Relaxed structures: LiBi3O4At2

Films of LiBi3O4At2 with (110) faces were cut to different thicknesses. Each has the bulk's composition, and bare surfaces. Indices refer to the conventional cell of the ordered crystal (Amm2). The in-plane lattice was held at the bulk's, and all atoms relaxed.

LiBi3O4At2 (Amm2), relaxed in PBEsol:
{"group": "Amm2", "cell": {"a": 5.599, "b": 5.605, "c": 13.471}, "sites": [["At", "2a", 0, 0, 0.2843], ["At", "2b", 0.5, 0, 0.7927], ["Bi", "2a", 0, 0, 0.6261], ["Bi", "2b", 0.5, 0, 0.1237], ["Bi", "2b", 0.5, 0, 0.4588], ["Li", "2a", 0, 0, 0.0007], ["O", "8f", 0.2524, 0.2468, 0.5421]]}

LiBi3O4At2 (Amm2), relaxed in r2SCAN:
{"group": "Amm2", "cell": {"a": 5.63, "b": 5.639, "c": 13.758}, "sites": [["At", "2a", 0, 0, 0.2829], ["At", "2b", 0.5, 0, 0.7936], ["Bi", "2a", 0, 0, 0.6237], ["Bi", "2b", 0.5, 0, 0.1215], ["Bi", "2b", 0.5, 0, 0.4612], ["Li", "2a", 0, 0, 0.0012], ["O", "8f", 0.2539, 0.2453, 0.5427]]}

LiBi3O4At2 (Amm2), relaxed in r2SCAN+D3(BJ):
{"group": "Amm2", "cell": {"a": 5.607, "b": 5.615, "c": 13.516}, "sites": [["At", "2a", 0, 0, 0.2865], ["At", "2b", 0.5, 0, 0.7947], ["Bi", "2a", 0, 0, 0.6245], ["Bi", "2b", 0.5, 0, 0.1221], ["Bi", "2b", 0.5, 0, 0.4588], ["Li", "2a", 0, 0, 0.9996], ["O", "8f", 0.2533, 0.246, 0.5421]]}

The (110) surface of LiBi3O4At2 (Amm2), 4.0 Å film, relaxed in HSE06:
20
Lattice="13.8747 0 0 0 7.9276 0 0 0 15.0222" pbc="T T F"
At 10.602 6.188 6.287
O 0.577 7.683 6.419
O 7.568 0.52 6.519
O 0.821 3.51 6.568
O 7.358 4.195 6.638
Bi 1.807 1.582 6.809
Li 6.815 6.576 6.814
Bi 6.358 2.286 6.895
Bi 1.745 5.372 6.86
At 11.219 2.299 6.974
At 4.282 7.6 8.048
Bi 13.295 7.614 8.127
Bi 8.744 0.39 8.214
Li 13.753 3.324 8.208
Bi 8.682 4.528 8.162
O 0.421 5.705 8.384
O 0.63 1.452 8.503
O 7.759 6.39 8.455
O 7.515 2.217 8.603
At 3.664 3.712 8.736

The (110) surface of LiBi3O4At2 (Amm2), 4.0 Å film, relaxed in PBEsol:
20
Lattice="13.4722 0 0 0 7.9225 0 0 0 15.0222" pbc="T T F"
O 7.359 0.27 6.482
O 0.683 3.722 6.509
O 0.493 7.754 6.508
O 7.202 4.12 6.557
At 10.492 6.097 6.618
Bi 6.187 2.132 6.7
Li 6.675 6.202 6.731
Bi 1.704 1.82 6.775
Bi 1.625 5.636 6.758
At 10.86 2.2 7.084
At 4.124 7.693 7.938
Bi 8.44 0.151 8.247
Li 13.411 3.691 8.291
Bi 8.361 4.257 8.264
Bi 12.923 7.761 8.323
At 3.756 3.796 8.404
O 0.623 1.7 8.54
O 7.229 2.139 8.514
O 0.466 5.773 8.466
O 7.419 6.171 8.513

The (110) surface of LiBi3O4At2 (Amm2), 4.0 Å film, relaxed in r2SCAN:
20
Lattice="13.7534 0 0 0 7.9694 0 0 0 15.0222" pbc="T T F"
O 7.569 0.389 6.491
O 0.472 7.751 6.51
O 0.685 3.642 6.551
O 7.372 4.198 6.579
At 10.654 6.171 6.618
Bi 1.697 1.717 6.728
Bi 6.368 2.224 6.68
Bi 1.622 5.537 6.736
Li 6.84 6.385 6.694
At 11.111 2.251 7.249
At 4.235 7.701 7.773
Bi 8.574 0.265 8.294
Li 13.717 3.567 8.329
Bi 8.498 4.415 8.287
Bi 13.244 7.728 8.342
At 3.777 3.78 8.404
O 0.495 5.754 8.443
O 0.693 1.593 8.531
O 7.349 2.201 8.512
O 7.562 6.31 8.471

The (110) surface of LiBi3O4At2 (Amm2), 4.0 Å film, relaxed in r2SCAN+D3(BJ):
20
Lattice="13.5186 0 0 0 7.9333 0 0 0 15.0222" pbc="T T F"
At 10.457 6.127 6.393
O 7.357 0.355 6.512
O 0.762 3.649 6.519
O 0.546 7.731 6.483
O 7.167 4.169 6.617
Bi 1.756 1.736 6.804
Bi 6.175 2.19 6.793
Bi 1.679 5.546 6.799
Li 6.641 6.315 6.796
At 10.92 2.226 6.896
At 4.161 7.681 8.126
Bi 8.515 0.238 8.219
Li 13.401 3.592 8.226
Bi 8.439 4.36 8.223
Bi 12.935 7.717 8.229
O 0.408 5.738 8.405
O 0.598 1.619 8.511
O 7.305 2.176 8.539
O 7.522 6.258 8.504
At 3.698 3.779 8.629

The (110) surface of LiBi3O4At2 (Amm2), 5.9 Å film, relaxed in HSE06:
30
Lattice="13.8747 0 0 0 7.9276 0 0 0 17.003" pbc="T T F"
At 11.976 1.887 5.255
Bi 0.844 2.154 6.19
Li 7.441 5.931 6.505
O 7.61 0.18 6.619
O 7.559 3.777 6.647
O 0.479 4.209 6.581
At 10.843 5.87 6.621
Bi 6.507 1.955 6.79
O 0.469 7.715 6.775
Bi 1.601 5.927 6.967
O 0.372 2.025 8.256
O 7.562 5.955 8.383
At 3.855 3.957 8.502
Bi 8.704 3.957 8.502
Li 13.584 3.957 8.502
At 4.041 7.921 8.502
Bi 8.719 7.921 8.502
Bi 13.057 7.921 8.502
O 7.562 1.959 8.62
O 0.372 5.89 8.747
Bi 1.601 1.988 10.036
O 0.469 0.2 10.228
Bi 6.507 5.959 10.213
At 10.843 2.044 10.382
O 0.479 3.705 10.422
O 7.559 4.137 10.356
O 7.61 7.734 10.385
Li 7.441 1.983 10.498
Bi 0.844 5.761 10.813
At 11.976 6.028 11.748

The (110) surface of LiBi3O4At2 (Amm2), 5.9 Å film, relaxed in r2SCAN:
30
Lattice="13.7534 0 0 0 7.9694 0 0 0 17.003" pbc="T T F"
At 11.75 1.875 5.379
Bi 0.808 2.161 6.188
Li 7.394 5.961 6.495
O 7.587 0.17 6.605
O 7.508 3.809 6.639
O 0.444 4.229 6.577
At 10.797 5.87 6.602
Bi 6.473 1.959 6.774
O 0.466 7.766 6.772
Bi 1.585 5.95 6.954
O 0.353 2.045 8.265
O 7.524 5.994 8.383
At 3.845 3.978 8.502
Bi 8.666 3.978 8.502
Li 13.406 3.978 8.502
At 4.027 7.963 8.502
Bi 8.693 7.963 8.502
Bi 12.91 7.963 8.502
O 7.524 1.962 8.62
O 0.353 5.911 8.738
Bi 1.585 2.006 10.049
O 0.466 0.19 10.231
Bi 6.473 5.997 10.229
At 10.797 2.086 10.401
O 0.444 3.728 10.426
O 7.508 4.148 10.364
O 7.587 7.786 10.398
Li 7.394 1.995 10.508
Bi 0.808 5.795 10.815
At 11.75 6.081 11.624

The (110) surface of LiBi3O4At2 (Amm2), 5.9 Å film, relaxed in r2SCAN+D3(BJ):
30
Lattice="13.5186 0 0 0 7.9333 0 0 0 17.003" pbc="T T F"
At 11.448 1.86 5.48
Bi 0.776 2.143 6.187
Li 7.289 5.935 6.497
O 7.488 0.165 6.596
O 7.406 3.795 6.629
O 0.42 4.212 6.566
At 10.631 5.828 6.567
Bi 6.366 1.951 6.754
O 0.445 7.733 6.764
Bi 1.571 5.924 6.945
O 0.35 2.038 8.268
O 7.401 5.969 8.391
At 3.818 3.96 8.502
Bi 8.553 3.96 8.502
Li 13.154 3.96 8.502
At 3.969 7.927 8.502
Bi 8.576 7.927 8.502
Bi 12.653 7.927 8.502
O 7.401 1.951 8.612
O 0.35 5.882 8.735
Bi 1.571 1.996 10.058
O 0.445 0.188 10.239
Bi 6.366 5.969 10.249
At 10.631 2.092 10.436
O 0.42 3.709 10.437
O 7.406 4.125 10.374
O 7.488 7.755 10.407
Li 7.289 1.985 10.506
Bi 0.776 5.777 10.816
At 11.448 6.06 11.523

The (110) surface of LiBi3O4At2 (Amm2), 7.9 Å film, relaxed in PBEsol:
40
Lattice="13.4722 0 0 0 7.9225 0 0 0 18.9838" pbc="T T F"
O 7.429 0.065 6.562
Bi 1.353 2.017 6.646
Bi 6.416 1.982 6.609
O 0.391 3.942 6.564
O 7.414 3.919 6.586
Bi 1.371 5.852 6.636
Li 7.094 5.95 6.608
O 0.334 7.892 6.65
At 10.602 5.952 6.691
At 10.788 2.016 6.788
At 3.783 3.959 7.929
At 3.885 7.911 7.913
Bi 8.575 0.002 8.362
Bi 8.579 3.984 8.381
O 7.278 1.982 8.519
O 0.535 5.928 8.54
O 7.471 5.956 8.516
O 0.536 1.936 8.559
Li 13.353 3.938 8.581
Bi 12.842 7.891 8.627
Li 6.617 1.988 10.402
O 7.272 3.99 10.424
Bi 6.106 5.957 10.357
O 7.271 7.92 10.444
O 0.542 3.943 10.465
O 0.735 7.892 10.467
Bi 1.843 1.942 10.603
Bi 1.839 5.924 10.622
At 10.519 1.967 11.055
At 10.621 5.937 11.071
At 4.052 3.909 12.196
Bi 8.107 0.073 12.348
Bi 8.089 3.909 12.338
O 7.07 5.956 12.334
At 3.866 7.896 12.293
O 0.678 2.007 12.398
O 7.127 1.984 12.42
Bi 13.152 3.943 12.375
O 0.693 5.861 12.422
Li 0.358 7.898 12.376

The (110) surface of LiBi3O4At2 (Amm2), 7.9 Å film, relaxed in r2SCAN:
40
Lattice="13.7534 0 0 0 7.9694 0 0 0 18.9838" pbc="T T F"
O 7.612 0.051 6.574
Bi 6.608 1.97 6.588
Bi 1.295 2.052 6.635
O 7.579 3.929 6.609
O 0.349 3.98 6.637
Bi 1.314 5.887 6.622
Li 7.274 5.971 6.601
At 10.993 2.012 6.735
At 10.796 5.975 6.652
O 0.317 7.949 6.703
At 3.976 0.013 7.778
At 3.822 4.005 7.773
Bi 8.769 7.955 8.346
Bi 8.763 3.995 8.361
O 7.461 1.976 8.491
O 7.683 5.98 8.518
O 0.551 1.943 8.572
Li 13.654 3.979 8.632
O 0.558 5.995 8.552
Bi 13.161 7.949 8.677
Bi 6.284 5.981 10.307
Li 6.777 1.981 10.351
O 7.428 4.017 10.412
O 7.434 7.935 10.431
O 0.584 3.984 10.493
O 0.806 7.95 10.466
Bi 1.886 1.966 10.622
Bi 1.892 5.975 10.638
At 10.699 1.955 11.211
At 10.853 5.948 11.206
At 4.116 3.948 12.249
O 7.226 1.981 12.347
Bi 8.171 3.909 12.349
O 7.194 5.981 12.281
At 3.919 7.955 12.332
Bi 8.191 0.074 12.362
O 0.702 2.032 12.375
Bi 13.485 3.991 12.396
O 0.735 5.91 12.409
Li 0.397 7.959 12.383

The (110) surface of LiBi3O4At2 (Amm2), 7.9 Å film, relaxed in r2SCAN+D3(BJ):
40
Lattice="13.5186 0 0 0 7.9333 0 0 0 18.9838" pbc="T T F"
O 7.472 0.039 6.55
Bi 6.471 1.958 6.562
O 7.449 3.909 6.581
Bi 1.315 5.878 6.65
Li 7.129 5.936 6.586
At 10.65 5.933 6.635
At 10.815 1.994 6.678
Bi 1.28 2.052 6.659
O 0.34 3.977 6.653
O 0.31 7.916 6.717
At 3.924 0.008 7.861
At 3.802 3.979 7.858
Bi 8.624 3.968 8.342
Bi 8.624 7.913 8.326
O 7.321 1.962 8.469
O 7.533 5.946 8.499
O 0.533 1.946 8.591
O 0.547 5.971 8.576
Li 13.4 3.972 8.652
Bi 12.904 7.919 8.691
Li 6.64 1.962 10.332
Bi 6.145 5.948 10.293
O 7.292 3.987 10.393
O 7.307 7.896 10.408
O 0.562 3.971 10.515
O 0.774 7.921 10.485
Bi 1.865 1.965 10.641
Bi 1.865 5.954 10.658
At 10.562 1.954 11.126
At 10.684 5.926 11.122
At 3.89 0 12.349
Bi 8.074 0.056 12.334
O 7.099 1.957 12.331
At 4.056 3.94 12.306
Bi 8.039 3.882 12.325
O 7.07 5.95 12.267
O 0.69 2.025 12.403
Bi 13.23 3.975 12.422
O 0.713 5.895 12.434
Li 0.369 7.931 12.398
